Relaxed surfaces of Ir2Al3 (P-4c2)

Miller indices refer to the conventional cell with roughly a = 5.8 Å, c = 8.9 Å. A slab's termination, or an adsorbate's site, needn't be the most stable one. Unless it was free, the lattice is the bulk crystal's, which may come from another functional.

A (102) slab (36 Al and 24 Ir atoms), relaxed in r2SCAN with the first 24 atoms held:
60
Lattice="5.9183 0 0 0 14.658 0 0 0 24.6091" pbc="T T F"
Al 2.043 0.874 10.467
Al 3.876 8.203 10.467
Al 4.904 5.555 10.651
Al 1.014 12.884 10.651
Al 4.686 2.411 11.197
Al 1.232 9.74 11.197
Ir 0 0.32 11.798
Ir 2.959 3.985 11.798
Ir 0 7.649 11.798
Ir 2.959 11.314 11.798
Al 2.043 6.213 11.921
Al 3.876 13.542 11.921
Ir 0 4.535 12.552
Ir 0 11.864 12.552
Ir 2.959 1.045 12.79
Ir 2.959 8.374 12.79
Al 1.014 2.414 12.945
Al 4.904 9.743 12.945
Al 4.686 6.441 13.606
Al 1.232 13.77 13.606
Al 3.876 3.424 13.958
Al 2.043 10.753 13.958
Al 4.904 0.776 14.142
Al 1.014 8.105 14.142
Al 1.787 3.402 7.794
Al 4.131 10.731 7.794
Al 4.655 7.11 8.011
Al 1.263 14.439 8.011
Ir 3.084 1.312 8.367
Ir 0.033 5.055 8.399
Ir 2.834 8.641 8.367
Ir 5.885 12.384 8.399
Al 4.141 3.49 8.739
Al 1.778 10.819 8.739
Ir 0.157 1.958 9.03
Ir 5.761 9.287 9.03
Ir 2.943 5.617 9.16
Ir 2.975 12.946 9.16
Al 1.043 7.143 9.408
Al 4.875 14.472 9.408
Al 1.091 3.92 10.31
Al 4.827 11.249 10.31
Al 1.572 4.849 14.375
Al 4.346 12.178 14.375
Al 1.93 1.564 15.32
Al 3.988 8.893 15.32
Ir 5.858 2.985 15.35
Ir 2.904 6.704 15.438
Ir 0.06 10.314 15.35
Ir 3.014 14.033 15.438
Ir 0.097 0.002 16.111
Ir 5.822 7.331 16.111
Ir 2.886 3.685 16.195
Al 4.778 5.141 16.156
Ir 3.032 11.014 16.195
Al 1.14 12.47 16.156
Al 4.183 1.577 16.629
Al 1.735 8.906 16.629
Al 1.356 5.478 16.935
Al 4.562 12.807 16.935

A (102) slab (36 Al and 24 Ir atoms), relaxed in r2SCAN with the first 26 atoms held:
60
Lattice="5.9183 0 0 0 14.658 0 0 0 24.7925" pbc="T T F"
Al 4.686 6.441 10.299
Al 1.232 13.77 10.299
Al 3.876 3.424 10.651
Al 2.043 10.753 10.651
Al 4.904 0.776 10.834
Al 1.014 8.105 10.834
Al 1.232 4.961 11.38
Al 4.686 12.29 11.38
Ir 0 2.87 11.981
Ir 2.959 6.535 11.981
Ir 0 10.199 11.981
Ir 2.959 13.864 11.981
Al 2.043 1.434 12.104
Al 3.876 8.763 12.104
Ir 0 7.085 12.735
Ir 0 14.414 12.735
Ir 2.959 3.594 12.973
Ir 2.959 10.923 12.973
Al 4.904 4.964 13.128
Al 1.014 12.293 13.128
Al 4.686 1.661 13.79
Al 1.232 8.99 13.79
Al 2.043 5.974 14.142
Al 3.876 13.303 14.142
Al 1.014 3.326 14.325
Al 4.904 10.655 14.325
Al 1.697 1.888 7.361
Al 1.655 13.108 7.724
Al 4.205 5.891 7.798
Al 4.777 2.362 8.122
Al 1.243 9.671 8.184
Ir 0.106 0.272 8.426
Ir 2.854 3.806 8.421
Ir 0 7.578 8.54
Ir 3.062 11.234 8.559
Al 1.835 6.017 8.849
Al 4.081 13.425 8.849
Ir 5.786 4.511 9.167
Ir 0.087 11.844 9.182
Ir 2.99 0.947 9.348
Ir 2.942 8.188 9.331
Al 4.868 9.667 9.549
Al 1.052 2.419 9.786
Al 4.351 7.368 14.552
Al 1.098 0.268 15.032
Al 1.919 11.364 15.436
Al 4.042 4.015 15.496
Ir 5.818 12.734 15.537
Ir 2.881 1.898 15.62
Ir 0.084 5.507 15.585
Ir 3.053 9.214 15.662
Ir 5.807 2.323 16.113
Ir 0.077 9.807 16.286
Ir 2.807 13.478 16.3
Ir 3.061 6.133 16.361
Al 1.199 7.646 16.389
Al 4.698 0.224 16.458
Al 1.741 3.955 16.771
Al 4.128 11.397 16.822
Al 4.605 7.898 17.115

A (101) slab (36 Al and 24 Ir atoms), relaxed in r2SCAN with the first 24 atoms held:
60
Lattice="5.9183 0 0 0 10.4774 0 0 0 29.021" pbc="T T F"
Ir 0 4.449 11.734
Al 4.904 8.345 12.044
Al 1.232 6.597 12.094
Ir 0 0.224 12.428
Al 4.904 2.581 12.811
Al 2.043 9.389 13.022
Ir 2.959 1.237 13.121
Al 2.043 3.87 13.43
Al 4.686 5.562 13.606
Ir 2.959 7.246 13.648
Ir 0 8.017 14.176
Al 1.014 1.435 14.486
Al 4.686 10.164 14.535
Ir 0 3.791 14.869
Al 1.014 6.148 15.253
Al 3.876 2.478 15.464
Ir 2.959 4.805 15.563
Al 3.876 7.438 15.872
Al 1.232 9.129 16.048
Ir 2.959 0.336 16.09
Ir 0 1.106 16.618
Al 4.904 5.002 16.927
Al 1.232 3.254 16.977
Ir 0 7.358 17.311
Al 4.201 1.921 7.562
Ir 0.1 3.611 7.681
Al 5.125 5.885 8.001
Ir 3.205 4.43 8.33
Al 2.327 6.827 8.579
Al 1.93 2.305 8.699
Ir 2.884 0.054 8.794
Al 4.734 9.006 9.002
Ir 5.825 0.878 9.169
Al 1.182 4.77 9.638
Al 4.949 3.198 9.778
Ir 0.102 7.137 9.921
Al 1.079 9.532 10.334
Ir 2.979 8.046 10.621
Al 3.94 5.73 10.653
Al 3.87 0.74 10.854
Ir 2.972 3.446 11.146
Al 1.09 1.972 11.238
Al 2.086 6.043 17.664
Al 4.976 9.709 17.877
Al 3.963 1.797 18.041
Ir 2.948 8.382 17.954
Al 1.774 0.17 18.27
Ir 3.109 4.144 18.81
Ir 0.147 4.652 19.084
Al 4.385 6.627 19.447
Al 0.959 8.171 19.376
Ir 5.907 0.669 19.918
Al 1.418 2.716 19.965
Ir 3.066 0.931 20.228
Al 4.683 2.913 20.324
Al 1.765 5.645 20.594
Al 4.495 9.471 21.006
Ir 2.815 7.712 21.112
Ir 5.865 7.485 21.331
Al 1.406 9.74 21.429

A (113) slab (60 Al and 40 Ir atoms), relaxed in r2SCAN with the first 31 atoms held:
100
Lattice="8.3698 0 0 4.1849 15.2437 0 0 0 25.7697" pbc="T T F"
Ir 4.185 1.457 10.896
Ir 6.277 14.281 11.071
Ir 8.37 12.028 11.489
Ir 6.277 9.775 11.907
Ir 8.37 7.355 12.082
Ir 6.277 4.936 12.258
Al 4.185 10.846 12.303
Al 10.239 13.302 12.328
Al 2.316 8.251 12.373
Al 3.612 5.392 12.527
Al 0.573 0.341 12.571
Al 2.75 2.683 12.676
Al 5.619 2.683 12.676
Ir 8.37 2.683 12.676
Al 8.943 5.024 12.78
Al 7.797 15.217 12.825
Al 6.054 7.307 13.023
Al 8.37 9.763 13.049
Al 6.501 12.358 12.979
Ir 6.277 0.43 13.094
Ir 4.185 13.254 13.269
Ir 10.462 10.834 13.444
Ir 4.185 8.581 13.863
Ir 2.092 6.329 14.281
Ir 4.185 3.909 14.456
Ir 2.092 1.489 14.631
Al 6.501 4.805 14.747
Al 8.37 7.4 14.676
Al 6.054 9.855 14.702
Al 7.797 1.945 14.9
Al 8.943 12.138 14.945
Ir 1.985 1.165 7.424
Ir 8.267 14.447 7.405
Al 8.251 2.291 7.636
Ir 6.194 11.78 7.626
Ir 8.219 9.539 7.875
Al 8.817 7.195 8.013
Al 8.542 12.043 7.971
Al 4.042 12.829 7.965
Al 10.411 15.204 7.982
Ir 6.28 7.122 8.103
Al 2.022 3.576 8.204
Al 5.667 4.79 8.211
Al 3.872 7.598 8.198
Al 5.791 9.489 8.23
Al 10.49 10.432 8.283
Al 4.096 1.509 8.36
Ir 8.211 4.852 8.477
Al 6.213 14.104 8.523
Ir 6.247 2.461 8.862
Ir 12.486 15.222 9.062
Ir 10.435 12.899 9.327
Ir 4.147 10.714 9.677
Ir 10.48 8.368 9.757
Al 1.757 1.409 10.037
Al 8.511 14.285 9.987
Ir 4.136 6.051 10.1
Al 6.386 11.764 10.071
Al 9.752 6.072 10.231
Al 8.069 9.241 10.241
Al 6.831 6.379 10.307
Al 4.725 3.751 10.421
Al 7.765 3.641 10.526
Al 6.715 0.829 10.734
Ir 2.101 3.833 10.664
Al 4.097 13.183 10.726
Al 4.536 8.405 10.793
Al 10.347 10.726 10.91
Al 4.749 1.599 14.938
Al 11.077 14.421 15.055
Al 5.563 14.515 15.122
Al 3.661 11.708 15.227
Ir 8.309 14.532 15.236
Al 4.279 6.376 15.312
Al 10.529 8.798 15.276
Al 1.811 3.889 15.383
Ir 6.317 12.253 15.654
Ir 8.324 9.83 15.758
Ir 6.326 7.559 15.931
Ir 8.327 5.321 16.344
Ir 6.158 2.908 16.576
Al 4.395 8.835 16.743
Ir 8.177 0.49 16.861
Al 4.143 4.237 16.967
Al 2.298 1.468 17.125
Al 2.061 6.238 17.082
Ir 10.448 13.328 17.089
Al 5.477 0.476 17.257
Al 8.329 7.766 17.345
Al 6.456 10.365 17.328
Al 8.011 13.114 17.277
Al 9.928 10.971 17.43
Al 4.651 13.453 17.392
Ir 4.085 11.122 17.494
Al 8.292 2.943 17.555
Al 6.343 5.408 17.619
Ir 10.566 8.646 17.73
Ir 4.279 6.626 17.82
Ir 2.036 3.844 17.94
Ir 4.167 2.266 18.439
